Relaxed structures from a DFT study of Zr on Ga's site at the antiphase boundary on (110) in GaP (F-43m); after sliding sideways from the ideal structure

They can include metastable forms, forms that only their symmetry keeps from distorting, and reference structures, such as a clean host or a free molecule. Many lattices were held, and may come from another functional. Learned potentials proposed many of the starting structures, and made any amorphous part.

A periodic cell with the fault and a point defect at one site (107 Ga, 108 P and 1 Zr atoms, charge +1), relaxed in r2SCAN:
216
Lattice="0 10.9329 0 -11.5961 0 0 0 0 34.8195" pbc="T T T"
P -3.865 4.313 0.941
P -7.632 4.387 0.939
P -0.097 4.387 0.939
P -7.728 9.766 0.941
P -3.865 9.774 0.941
P -0.002 9.766 0.941
Zr -9.663 2.912 0.968
Ga -5.757 2.911 0.959
Ga -1.973 2.911 0.959
Ga -9.663 8.403 0.959
Ga -5.792 8.401 0.958
Ga -1.938 8.401 0.958
Ga -7.687 0.159 2.892
Ga -3.865 0.195 2.875
Ga -0.043 0.159 2.892
P -5.793 1.572 2.916
P -1.937 1.572 2.916
Ga -7.716 5.712 2.919
Ga -3.865 5.665 2.881
Ga -0.014 5.712 2.918
P -9.663 7.052 2.914
P -5.781 7.056 2.919
P -1.949 7.056 2.919
P -9.663 1.491 3.049
P -7.724 4.319 4.807
P -3.865 4.315 4.8
P -0.006 4.319 4.806
P -7.718 9.766 4.819
P -3.865 9.79 4.806
P -0.011 9.766 4.82
Ga -9.663 2.979 4.931
Ga -5.793 2.953 4.864
Ga -1.937 2.953 4.864
Ga -9.663 8.422 4.867
Ga -5.782 8.417 4.876
Ga -1.947 8.417 4.876
Ga -7.725 0.089 6.826
Ga -3.865 0.089 6.823
Ga -0.005 0.089 6.826
P -9.663 1.503 6.802
P -5.797 1.506 6.776
P -1.933 1.506 6.776
Ga -3.865 5.545 6.824
Ga -7.728 5.554 6.828
Ga -0.001 5.554 6.828
P -9.663 6.969 6.775
P -5.793 6.965 6.781
P -1.936 6.965 6.781
P -9.663 2.593 8.719
P -5.798 2.591 8.701
P -1.931 2.591 8.701
Ga -7.73 4.007 8.672
Ga -3.865 4.004 8.668
Ga 0.001 4.007 8.672
P -9.663 8.058 8.698
P -5.796 8.058 8.7
P -1.933 8.058 8.7
Ga -7.73 9.472 8.667
Ga -3.865 9.476 8.666
Ga 0.001 9.472 8.667
Ga -9.663 1.136 10.634
Ga -5.798 1.138 10.623
Ga -1.931 1.138 10.623
Ga -9.663 6.607 10.623
Ga -5.796 6.607 10.624
Ga -1.933 6.607 10.624
P -3.865 5.248 10.669
P -7.729 5.25 10.672
P 0 5.25 10.672
P -7.73 10.713 10.671
P -3.864 10.714 10.67
P 0 10.713 10.671
P -5.797 2.525 12.549
P -1.932 2.525 12.549
P -9.663 7.992 12.55
P -9.663 2.526 12.554
Ga -7.73 3.89 12.594
Ga -3.865 3.889 12.592
Ga 0 3.89 12.594
P -5.797 7.992 12.55
P -1.933 7.992 12.55
Ga -7.729 9.355 12.594
Ga -3.865 9.356 12.593
Ga 0 9.355 12.594
Ga -9.663 1.156 14.497
Ga -5.797 1.157 14.494
Ga -1.932 1.157 14.494
P -7.73 5.26 14.509
P -3.865 5.259 14.508
P 0 5.26 14.509
Ga -9.663 6.623 14.494
Ga -5.797 6.623 14.495
Ga -1.933 6.622 14.495
P -7.73 10.726 14.508
P -3.865 10.727 14.508
P 0.001 10.726 14.508
P -9.663 2.525 16.431
P -5.797 2.525 16.43
P -1.932 2.525 16.43
Ga -7.73 3.89 16.431
Ga -3.865 3.89 16.431
Ga 0.001 3.89 16.431
P -9.663 7.991 16.43
P -5.797 7.991 16.43
P -1.932 7.991 16.43
Ga -7.73 9.356 16.431
Ga -3.865 9.357 16.431
Ga 0.001 9.356 16.431
Ga -9.663 1.156 18.368
Ga -5.797 1.156 18.368
Ga -1.932 1.156 18.368
P -7.73 5.26 18.351
P -3.865 5.26 18.351
P 0.001 5.26 18.351
Ga -9.663 6.623 18.368
Ga -5.797 6.623 18.368
Ga -1.932 6.623 18.368
P -7.73 10.726 18.351
P -3.865 10.726 18.351
P 0.001 10.726 18.351
P -9.663 2.526 20.308
P -5.798 2.526 20.31
P -1.932 2.526 20.31
Ga -7.73 3.89 20.268
Ga -3.865 3.889 20.269
Ga 0 3.89 20.268
P -9.663 7.992 20.31
P -5.797 7.992 20.31
P -1.932 7.992 20.31
Ga -7.73 9.356 20.269
Ga -3.865 9.356 20.269
Ga 0 9.356 20.269
Ga -9.663 1.14 22.237
Ga -5.798 1.14 22.239
Ga -1.932 1.14 22.24
P -7.73 5.25 22.188
P -3.865 5.249 22.189
P 0 5.25 22.188
Ga -9.663 6.606 22.239
Ga -5.797 6.606 22.239
Ga -1.933 6.606 22.239
P -7.73 10.716 22.188
P -3.865 10.716 22.189
P 0 10.716 22.188
P -9.663 2.595 24.153
P -5.798 2.594 24.158
P -1.932 2.594 24.158
Ga -7.73 4.01 24.193
Ga -3.865 4.009 24.194
Ga 0 4.01 24.193
P -9.663 8.06 24.158
P -5.797 8.06 24.157
P -1.933 8.06 24.157
Ga -7.73 9.475 24.193
Ga -3.865 9.476 24.194
Ga 0 9.475 24.193
Ga -7.73 0.088 26.034
Ga -3.865 0.09 26.036
Ga -0.001 0.089 26.035
Ga -7.73 5.558 26.033
Ga -3.865 5.556 26.036
Ga 0 5.558 26.034
P -9.663 1.505 26.072
P -5.798 1.505 26.08
P -1.932 1.505 26.081
P -9.663 6.973 26.081
P -5.797 6.973 26.08
P -1.933 6.973 26.08
Ga -9.663 2.964 27.971
Ga -5.799 2.959 27.988
Ga -1.932 2.959 27.988
P -7.73 4.318 28.047
P -3.865 4.314 28.049
P 0 4.318 28.047
Ga -9.663 8.426 27.991
Ga -5.796 8.426 27.988
Ga -1.934 8.426 27.988
P -7.73 9.783 28.05
P -3.865 9.786 28.052
P 0 9.783 28.05
P -9.663 1.571 29.904
P -5.798 1.578 29.933
P -1.933 1.578 29.933
P -9.663 7.04 29.933
P -5.793 7.037 29.927
P -1.937 7.037 29.927
Ga -7.726 0.21 29.962
Ga -3.865 0.213 29.964
Ga -0.005 0.21 29.962
Ga -7.728 5.678 29.959
Ga -3.865 5.668 29.964
Ga -0.002 5.678 29.959
Ga -9.663 2.96 31.808
Ga -5.794 2.938 31.872
Ga -1.937 2.938 31.872
P -7.725 4.309 31.891
P -3.865 4.305 31.898
P -0.006 4.309 31.891
Ga -9.663 8.406 31.869
Ga -5.784 8.404 31.86
Ga -1.947 8.403 31.859
P -7.721 9.757 31.88
P -3.865 9.781 31.892
P -0.01 9.757 31.88
P -9.664 1.498 33.707
Ga -7.688 0.16 33.808
Ga -3.865 0.196 33.824
Ga -0.042 0.159 33.808
P -5.794 1.573 33.824
P -1.937 1.573 33.824
Ga -7.716 5.713 33.78
Ga -3.865 5.666 33.818
Ga -0.014 5.713 33.78
P -9.663 7.053 33.826
P -5.782 7.057 33.819
P -1.949 7.057 33.819

A periodic cell with the fault and a point defect at one site (107 Ga, 108 P and 1 Zr atoms, charge +1), relaxed in r2SCAN:
216
Lattice="0 10.9329 0 -11.5961 0 0 0 0 34.8195" pbc="T T T"
P -11.592 4.306 0.937
P -7.726 4.306 0.937
P -3.861 4.306 0.937
P -11.592 9.772 0.937
P -7.726 9.772 0.937
P -3.861 9.772 0.937
Ga -9.659 2.943 0.953
Ga -5.794 2.943 0.953
Ga -1.928 2.943 0.953
Ga -9.659 8.409 0.953
Ga -5.794 8.409 0.953
Ga -1.928 8.409 0.953
Ga -11.593 0.209 2.854
Ga -7.727 0.21 2.854
Ga -3.863 0.21 2.854
P -9.66 1.573 2.896
P -5.795 1.574 2.896
P -1.93 1.573 2.896
Ga -11.593 5.676 2.853
Ga -7.728 5.675 2.855
Ga -3.862 5.675 2.855
P -9.66 7.04 2.896
P -5.795 7.039 2.896
P -1.93 7.04 2.896
Ga -9.661 2.958 4.824
Ga -5.796 2.959 4.825
Ga -1.931 2.958 4.824
P -11.594 4.315 4.773
P -7.729 4.316 4.776
P -3.863 4.316 4.776
Ga -9.661 8.426 4.824
Ga -5.796 8.425 4.824
Ga -1.931 8.426 4.824
P -11.594 9.782 4.776
P -7.728 9.782 4.775
P -3.864 9.782 4.775
P -9.663 1.503 6.744
P -5.798 1.505 6.746
P -1.933 1.503 6.744
P -9.662 6.973 6.746
P -5.798 6.971 6.745
P -1.933 6.973 6.746
Ga -7.73 0.089 6.779
Ga -3.866 0.089 6.779
Ga 0 0.088 6.78
Ga -7.731 5.557 6.78
Ga -3.865 5.557 6.78
Ga 0 5.56 6.774
Ga -7.733 4.009 8.621
Ga -3.865 4.01 8.621
Ga -0.001 4.006 8.609
Ga -7.729 9.475 8.621
Ga -3.868 9.475 8.621
Ga 0 9.476 8.623
P -9.664 2.592 8.665
P -5.799 2.596 8.666
P -1.934 2.592 8.665
P -9.663 8.06 8.669
P -5.799 8.057 8.669
P -1.934 8.06 8.669
Ga -9.664 1.138 10.573
Ga -5.8 1.148 10.576
Ga -1.936 1.138 10.573
P -7.733 5.244 10.639
P -3.867 5.244 10.639
P -0.002 5.251 10.619
Ga -9.66 6.606 10.576
Ga -5.8 6.601 10.576
Ga -1.94 6.606 10.576
P -7.728 10.719 10.634
P -3.872 10.72 10.634
P -0.002 10.715 10.64
P -9.66 2.521 12.52
P -5.801 2.526 12.525
P -1.942 2.522 12.52
Ga -0.003 3.873 12.51
P -9.655 8.007 12.508
P -5.8 7.981 12.517
P -1.945 8.007 12.509
Ga -7.717 9.36 12.544
Ga -3.884 9.36 12.543
Ga -7.729 3.895 12.558
Ga -3.872 3.895 12.558
Ga -0.002 9.358 12.555
Ga -9.648 1.116 14.427
Ga -1.955 1.115 14.426
P -0.001 5.347 14.39
Ga -5.802 1.168 14.465
P -7.728 5.262 14.488
P -3.872 5.262 14.489
Ga -5.8 6.637 14.471
Ga -9.619 6.677 14.458
Ga -1.98 6.675 14.458
P -7.715 10.708 14.483
P -3.889 10.707 14.483
P -0.003 10.716 14.491
P -9.552 2.434 16.425
P -2.051 2.431 16.426
P -5.801 2.518 16.426
Ga -7.69 3.922 16.426
Ga -3.911 3.921 16.426
Zr -0.005 3.884 16.425
P -9.661 8.002 16.426
P -5.801 7.988 16.426
P -1.94 8.002 16.426
Ga -7.725 9.366 16.426
Ga -3.877 9.365 16.426
Ga -0.002 9.363 16.426
Ga -9.647 1.117 18.424
Ga -1.955 1.115 18.426
Ga -5.801 1.168 18.387
P -7.728 5.263 18.363
P -3.872 5.262 18.362
Ga -5.8 6.637 18.381
Ga -9.62 6.676 18.394
Ga -1.979 6.676 18.393
P -7.714 10.708 18.368
P -3.888 10.707 18.368
P -0.002 10.717 18.359
P -0.001 5.346 18.461
P -9.658 2.522 20.331
P -5.799 2.527 20.326
P -1.94 2.522 20.331
Ga -7.728 3.895 20.294
Ga -3.871 3.895 20.294
Ga -0.001 3.874 20.342
P -9.654 8.008 20.342
P -5.799 7.981 20.334
P -1.944 8.007 20.342
Ga -7.716 9.361 20.308
Ga -3.883 9.36 20.308
Ga -0.001 9.359 20.296
P -7.731 5.245 22.212
P -3.865 5.245 22.212
P 0 5.252 22.232
P -7.726 10.72 22.217
P -3.87 10.72 22.217
P 0 10.716 22.21
Ga -9.662 1.138 22.279
Ga -5.798 1.149 22.276
Ga -1.934 1.139 22.279
Ga -9.658 6.607 22.275
Ga -5.798 6.601 22.276
Ga -1.938 6.607 22.275
P -9.662 2.593 24.185
P -5.797 2.597 24.185
P -1.932 2.593 24.186
Ga -7.731 4.01 24.23
Ga -3.863 4.011 24.23
Ga 0.001 4.007 24.242
P -9.662 8.061 24.182
P -5.797 8.058 24.182
P -1.932 8.061 24.182
Ga -11.595 9.477 24.227
Ga -7.728 9.476 24.23
Ga -3.866 9.476 24.23
Ga -11.594 0.09 26.071
Ga -7.728 0.09 26.072
Ga -3.864 0.09 26.072
P -9.661 1.504 26.107
P -5.796 1.506 26.105
P -1.931 1.504 26.107
Ga -11.594 5.561 26.077
Ga -7.729 5.558 26.07
Ga -3.863 5.558 26.071
P -9.661 6.974 26.105
P -5.796 6.972 26.106
P -1.931 6.974 26.105
Ga -9.66 2.959 28.026
Ga -5.794 2.96 28.026
Ga -1.929 2.96 28.026
Ga -9.66 8.427 28.026
Ga -5.795 8.426 28.026
Ga -1.929 8.427 28.026
P -11.593 4.317 28.077
P -7.727 4.317 28.074
P -3.862 4.317 28.074
P -11.592 9.783 28.075
P -7.727 9.784 28.076
P -3.862 9.783 28.076
Ga -11.591 0.211 29.997
Ga -7.726 0.211 29.997
Ga -3.861 0.21 29.997
P -9.659 1.574 29.955
P -5.793 1.575 29.954
P -1.928 1.574 29.955
Ga -11.591 5.677 29.998
Ga -7.726 5.677 29.996
Ga -3.861 5.676 29.996
P -9.659 7.041 29.954
P -5.793 7.04 29.954
P -1.928 7.041 29.954
Ga -9.658 2.943 31.898
Ga -5.793 2.943 31.898
Ga -1.927 2.943 31.898
P -11.591 4.306 31.914
P -7.725 4.307 31.913
P -3.86 4.307 31.913
Ga -9.658 8.41 31.898
Ga -5.793 8.409 31.898
Ga -1.927 8.41 31.898
P -11.591 9.773 31.913
P -7.725 9.773 31.914
P -3.86 9.773 31.914
Ga -11.59 0.21 33.835
Ga -7.725 0.21 33.835
Ga -3.86 0.21 33.835
P -9.658 1.575 33.835
P -5.792 1.575 33.835
P -1.927 1.575 33.835
Ga -11.59 5.677 33.835
Ga -7.725 5.676 33.835
Ga -3.86 5.676 33.835
P -9.658 7.042 33.835
P -5.792 7.041 33.835
P -1.927 7.041 33.835
